Relaxed surfaces of CaNd3Ru4O12 (Pm)

Miller indices refer to the conventional cell with roughly a = 5.4 Å, b = 7.7 Å, c = 5.8 Å, beta = 90.1°. A slab's termination, or an adsorbate's site, needn't be the most stable one. Unless it was free, the lattice is the bulk crystal's, which may come from another functional.

A (001) slab (2 Ca, 6 Nd, 24 O and 8 Ru atoms, net moment 14 μB), relaxed in r2SCAN with the first 16 atoms held:
40
Lattice="5.3253 0 0 0 7.7034 0 0 0 26.5803" pbc="T T F"
Nd 2.522 0 11.41
O 0.514 3.852 11.684
Ru 0.01 1.902 11.852
Ru 0.01 5.801 11.852
O 4.812 0 12.034
Nd 2.801 3.852 12.276
O 1.698 1.574 12.979
O 1.698 6.129 12.979
O 4.327 2.326 13.602
O 4.327 5.378 13.602
Ca 0.134 0 14.345
O 2.154 3.852 14.621
Ru 2.669 1.898 14.76
Ru 2.669 5.806 14.76
O 3.214 0 14.908
Nd 5.199 3.852 15.187
O 4.244 2.108 7.945
O 4.244 5.595 7.945
Ca 5.196 0 8.586
Ru 2.611 1.942 8.841
O 2.108 3.852 8.793
Ru 2.611 5.761 8.841
O 2.989 0 9.023
Nd 5.132 3.852 9.282
O 0.996 1.56 10.031
O 0.996 6.143 10.031
O 3.692 2.278 10.765
O 3.692 5.425 10.765
O 0.956 1.593 15.76
O 0.956 6.11 15.76
O 3.749 2.295 16.526
O 3.749 5.408 16.526
Nd 2.801 0 17.377
O 0.716 3.852 17.481
Ru 0.324 1.853 17.629
Ru 0.324 5.85 17.629
O 5.153 0 17.869
Nd 2.93 3.852 18.126
O 1.93 1.764 18.702
O 1.93 5.939 18.702

A (100) slab (2 Ca, 6 Nd, 24 O and 8 Ru atoms, net moment 18 μB), relaxed in r2SCAN with the first 16 atoms held:
40
Lattice="5.8417 0 0 0 7.7034 0 0 0 25.4633" pbc="T T F"
O 3.113 0 10.875
Nd 0.425 3.852 11.258
Ru 2.932 1.902 11.399
Ru 2.932 5.801 11.399
Ca 5.425 0 11.52
O 2.765 3.852 11.903
O 1.137 1.535 12.378
O 1.137 6.168 12.378
O 4.061 1.574 13.085
O 4.061 6.129 13.085
O 5.703 3.852 13.539
Nd 2.493 0 13.912
Ru 0.001 1.898 14.054
Ru 0.001 5.806 14.054
Nd 3.359 3.852 14.189
O 0.15 0 14.599
O 4.159 1.713 7.845
O 4.159 5.99 7.845
O 5.817 3.852 8.319
Nd 2.786 0 8.642
Ru 0.058 1.907 8.629
Ru 0.058 5.797 8.629
Nd 3.465 3.852 8.882
O 0.365 0 9.047
O 1.785 2.268 9.677
O 1.785 5.435 9.677
O 4.658 2.338 10.472
O 4.658 5.366 10.472
O 1.758 2.306 14.947
O 1.758 5.398 14.947
O 4.695 2.296 15.763
O 4.695 5.408 15.763
O 3.295 0 16.36
Nd 0.532 3.852 16.571
Ca 5.72 0 16.837
Ru 2.966 1.898 16.813
Ru 2.966 5.805 16.813
O 2.883 3.852 17.106
O 1.263 1.715 17.578
O 1.263 5.988 17.578

A (10-3) slab (6 Ca, 18 Nd, 72 O and 24 Ru atoms, net moment 32 μB), relaxed in r2SCAN with the first 53 atoms held:
120
Lattice="7.7034 0 0 0 17.0182 0 0 0 27.0962" pbc="T T F"
Nd 0 10.806 11.416
Ca 0 2.038 11.496
O 1.574 6.04 11.488
O 6.129 6.04 11.488
O 0 8.442 11.615
O 2.326 3.357 11.805
O 5.378 3.357 11.805
O 3.852 0.047 11.93
Ru 1.902 8.012 11.966
Ru 5.801 8.012 11.966
O 0 15.971 12.024
Ru 1.898 16.534 11.976
Ru 5.806 16.534 11.976
O 1.535 12.714 12.16
O 6.168 12.714 12.16
O 3.852 7.597 12.297
Nd 3.852 14.01 12.443
Nd 3.852 5.246 12.526
O 2.292 9.988 12.477
O 5.411 9.988 12.477
Nd 0 5.804 13.244
O 1.574 1.039 13.316
O 6.129 1.039 13.316
Ca 0 14.055 13.324
O 0 3.44 13.443
O 2.326 15.373 13.633
O 5.378 15.373 13.633
Ru 1.902 3.01 13.794
Ru 5.801 3.01 13.794
Ru 1.898 11.532 13.804
Ru 5.806 11.532 13.804
O 3.852 12.063 13.758
O 0 10.969 13.852
O 1.535 7.712 13.988
O 6.168 7.712 13.988
O 3.852 2.595 14.125
O 2.292 4.986 14.305
O 5.411 4.986 14.305
Nd 3.852 9.008 14.271
Nd 3.852 0.244 14.354
Nd 0 0.802 15.072
O 1.574 13.055 15.144
O 6.129 13.055 15.144
Ca 0 9.053 15.151
O 0 15.456 15.271
O 2.326 10.372 15.461
O 5.378 10.372 15.461
Ru 1.898 6.53 15.632
Ru 5.806 6.53 15.632
O 3.852 7.061 15.586
Ru 1.902 15.027 15.622
Ru 5.801 15.027 15.622
O 0 5.967 15.68
O 0 1.494 7.897
Nd 0 3.914 7.978
O 1.761 16.158 8.001
O 5.943 16.158 8.001
Ru 1.851 1.024 8.446
Ru 5.852 1.024 8.446
O 1.56 5.699 8.486
O 6.143 5.699 8.486
O 3.852 0.587 8.836
O 2.15 2.959 8.883
O 5.553 2.959 8.883
Nd 3.852 6.852 8.914
Nd 3.852 15.363 8.882
Nd 0 15.768 9.531
Ca 0 7.026 9.691
O 1.722 11.117 9.718
O 5.982 11.117 9.718
O 0 13.402 9.775
O 2.37 8.259 10.003
O 5.334 8.259 10.003
Ru 1.897 4.522 10.142
Ru 5.806 4.522 10.142
O 0 3.934 10.227
O 3.852 5.054 10.157
Ru 1.86 12.912 10.172
Ru 5.843 12.912 10.172
O 1.492 0.724 10.389
O 6.211 0.724 10.389
O 3.852 12.555 10.531
Nd 3.852 2.056 10.628
Nd 3.852 10.14 10.589
O 2.306 14.967 10.66
O 5.398 14.967 10.66
O 3.852 14.626 15.849
O 1.56 2.693 15.862
O 6.143 2.693 15.862
Nd 3.852 3.971 16.1
O 2.293 16.942 16.077
O 5.41 16.942 16.077
Nd 3.852 12.206 16.23
Nd 0 12.219 16.599
Ca 0 4.164 16.91
O 1.694 7.929 17.019
O 6.009 7.929 17.019
O 2.295 5.331 17.246
O 5.408 5.331 17.246
O 0 10.066 17.239
O 3.852 2.029 17.421
O 0 1.157 17.5
Ru 1.945 1.554 17.542
Ru 5.759 1.554 17.542
Ru 1.943 9.709 17.702
Ru 5.761 9.709 17.702
O 1.625 14.874 17.655
O 6.078 14.874 17.655
Nd 3.852 6.978 17.926
O 3.852 9.28 17.906
Nd 3.852 16.014 17.939
O 3.852 13.621 18.39
O 2.169 11.352 18.591
O 5.534 11.352 18.591
Ru 1.923 13.201 18.597
Ru 5.781 13.201 18.597
Ca 0 16.216 18.653
O 2.12 0.345 18.95
O 5.583 0.345 18.95
O 0 13.097 18.864

A (12-1) slab (4 Ca, 12 Nd, 48 O and 16 Ru atoms, net moment 24 μB), relaxed in r2SCAN with the first 32 atoms held:
80
Lattice="7.9103 0 0 0.729 11.0093 0 0 0 26.1146" pbc="T T F"
O 3.774 2.712 11.09
Nd 3.814 0.161 11.406
Nd 0.047 0.024 11.54
O 8.094 8.73 11.614
Ru 1.792 2.658 11.696
Ru 5.763 2.657 11.69
Ru 2.172 8.128 11.657
Ru 6.111 8.123 11.656
Nd 3.539 5.259 11.804
O 4.141 7.551 11.763
Ca 7.687 5.123 11.937
O 7.732 2.538 12.265
O 5.544 4.352 12.693
O 1.504 6.491 12.746
O 2.055 0.925 12.793
O 5.662 9.695 12.851
O 5.094 1.533 13.304
O 2.269 3.769 13.263
O 6.375 6.99 13.365
O 2.388 9.146 13.389
O 8.094 10.912 13.841
Nd 8.134 8.361 14.157
Nd 4.366 8.224 14.292
Ru 1.792 5.313 14.407
Ru 5.763 5.319 14.408
O 3.774 5.92 14.365
Ru 2.172 10.856 14.442
Ru 6.111 10.857 14.447
O 7.732 4.741 14.515
Nd 7.13 2.449 14.556
Ca 3.367 2.313 14.689
O 4.141 10.738 15.017
O 2.883 9.36 7.805
O 6.175 1.64 7.928
O 2.248 3.62 7.939
O 5.902 7.075 7.998
O 8.04 5.393 8.409
Nd 8.044 2.89 8.684
Nd 4.235 2.829 8.794
Ru 5.762 0.032 8.935
Ru 6.067 5.437 8.897
Ru 2.537 10.727 8.894
O 3.748 0.522 8.973
Ru 2.048 5.286 8.983
O 8.428 10.329 9.049
Nd 7.859 8.008 9.063
Ca 4.132 7.951 9.186
O 4.068 5.309 9.438
O 1.986 7.129 9.858
O 6.307 3.748 10.002
O 5.899 9.304 9.962
O 1.313 1.448 10.052
O 1.425 4.302 10.586
O 6.711 6.629 10.585
O 2.798 9.786 10.643
O 5.976 0.894 10.717
O 1.244 1.614 15.334
O 5.048 3.705 15.442
O 1.239 6.824 15.541
O 6.375 9.152 15.493
O 5.883 1.008 16.074
O 1.564 9.725 16.113
O 1.982 4.178 16.181
O 5.965 6.407 16.175
O 3.829 8.126 16.689
Nd 3.783 5.562 16.895
O 7.401 3.124 17.012
Nd 7.923 5.443 17.043
O 3.442 1.958 17.129
Ru 1.441 2.402 17.121
Ru 5.381 2.707 17.128
Ru 5.891 8.232 17.2
Ru 1.799 8.085 17.257
Nd 3.679 10.655 17.279
Ca 7.767 10.592 17.448
O 7.764 8.047 17.729
O 1.021 0.869 18.119
O 1.984 6.401 18.144
O 5.092 4.174 18.203
O 5.649 9.847 18.179

A (11-1) slab (3 Ca, 9 Nd, 36 O and 12 Ru atoms, net moment 17 μB), relaxed in r2SCAN with the first 23 atoms held:
60
Lattice="7.9103 0 0 -3.5906 8.6491 0 0 0 26.5041" pbc="T T F"
O 1.504 5.511 11.263
O 7.732 0.288 11.39
O 1.342 2.667 11.739
Nd 3.539 6.777 12.158
O 3.774 4.136 12.291
Ca -0.223 6.691 12.327
O 5.978 2.317 12.424
O 1.504 8.245 12.659
Ru 1.792 4.277 12.882
Ru 5.763 4.274 12.878
O 2.055 0.266 13.086
O -2.366 6.2 13.289
Nd 3.814 1.818 13.402
O -0.178 4.345 13.46
Nd 0.047 1.731 13.573
O 2.269 5.829 14.015
O 3.774 8.219 14.375
O 2.055 2.984 14.474
Ru -2.148 7.663 14.608
Ru 1.792 7.657 14.608
O 5.094 3.723 14.765
O -0.178 7.149 14.892
O 4.933 0.879 15.242
O -2.079 7.244 7.96
O 0.169 5.794 8.807
Nd -0.229 8.445 8.779
O 2.424 4.094 8.952
Ca 4.153 8.461 9.045
O 1.534 1.317 9.176
Ru -1.798 5.943 9.32
Ru 2.092 5.93 9.417
O 6.275 2.019 9.5
O 1.934 7.974 9.622
Nd 0.313 3.409 9.801
O 4.111 6.121 9.929
Nd 4.382 3.552 10.095
O -1.26 7.648 10.595
O 3.765 1.361 10.746
O -1.501 4.713 10.903
Ru 5.743 0.815 11.05
Ru 1.794 0.806 11.132
Nd -0.673 4.893 15.729
O 1.648 0.603 15.826
Ca 3.468 4.826 15.798
O -0.548 2.338 15.884
O 5.046 6.51 16.065
Ru 5.346 2.482 16.438
Ru 1.519 2.582 16.382
O 1.957 7.304 16.595
O 3.413 2.581 16.894
Nd 7.443 0.029 16.958
Nd -0.088 8.607 17.137
O 1.091 4.131 17.375
O 5.671 4.194 17.419
O -0.318 6.316 17.688
O 5.565 1.188 17.815
Ru 1.716 5.859 17.843
Ru -2.371 6.109 17.933
O 3.54 5.944 18.244
O -2.318 7.974 18.344

A (120) slab (4 Ca, 12 Nd, 48 O and 16 Ru atoms, net moment 16 μB), relaxed in r2SCAN with the first 38 atoms held:
80
Lattice="5.8417 0 0 -0.0152 13.1444 0 0 0 29.5175" pbc="T T F"
O 4.053 6.536 12.135
O 3.106 9.249 12.115
Nd 0.425 2.367 12.34
Ru -0.006 5.562 12.44
Ru -0.014 12.101 12.395
Ca 5.417 8.727 12.493
O 2.765 1.844 12.718
O 1.771 4.527 12.702
O 4.68 3.966 13.066
O 1.764 11.529 13.296
O 5.703 0.519 13.676
O 4.672 11.007 13.715
Nd 2.486 6.789 13.895
Ru 2.932 3.395 14.002
Ru 2.924 9.94 13.964
Nd 3.344 13.136 14.058
O 1.13 8.932 14.24
O 0.142 6.232 14.297
O 4.053 8.381 14.686
O 1.137 2.817 14.873
O 3.113 4.934 15.236
O 4.061 2.221 15.256
Ru -0.006 7.786 15.516
Nd 0.417 11.196 15.461
Ru 0.001 1.247 15.561
Ca 5.425 4.412 15.614
O 1.779 0.212 15.823
O 2.757 10.674 15.839
O 4.672 12.795 16.187
O 1.771 7.214 16.417
O 4.68 6.692 16.835
O 5.696 9.348 16.797
Nd 2.493 2.474 17.016
Ru 2.932 5.625 17.085
Ru 2.924 12.225 17.123
Nd 3.352 8.821 17.178
O 0.15 1.918 17.418
O 1.137 4.617 17.361
Ru 2.778 11.947 8.253
O 4.355 11.098 8.498
O 0.993 11.58 8.533
O 3.195 0.527 8.897
Ru 5.75 10.073 9.338
Ca 5.488 0.271 9.48
Nd 0.484 6.85 9.501
O 2.756 6.2 9.609
O 1.737 8.941 9.617
O 4.714 8.417 10.025
O 1.835 2.58 10.313
O 4.62 2.165 10.571
O 5.67 4.96 10.582
Ru 2.954 1.139 10.79
Ru 2.979 7.751 10.799
Nd 3.382 4.306 10.899
Nd 2.458 11.019 10.871
O 1.187 0.038 11.122
O 0.178 10.529 11.249
O 4.088 12.704 11.449
O 1.152 7.162 11.735
O 4.083 4.047 17.836
O 1.198 11.637 18.134
O 3.17 0.645 18.291
O 4.108 11.119 18.384
Ca 5.404 0.136 18.554
Nd 0.453 6.859 18.599
Ru 0.041 3.434 18.72
Ru 0.018 10.052 18.723
O 2.737 6.249 18.94
O 1.723 9.044 18.991
O 4.755 8.606 19.22
O 1.842 2.807 19.456
O 4.636 2.321 19.944
O 5.682 5.008 19.913
Nd 2.546 11.021 20.042
Nd 3.414 4.401 20.071
Ru 2.905 1.16 20.183
O 0.207 10.698 20.638
O 1.488 0.103 20.943
O 3.926 12.822 21.065
Ru 5.714 12.47 21.231
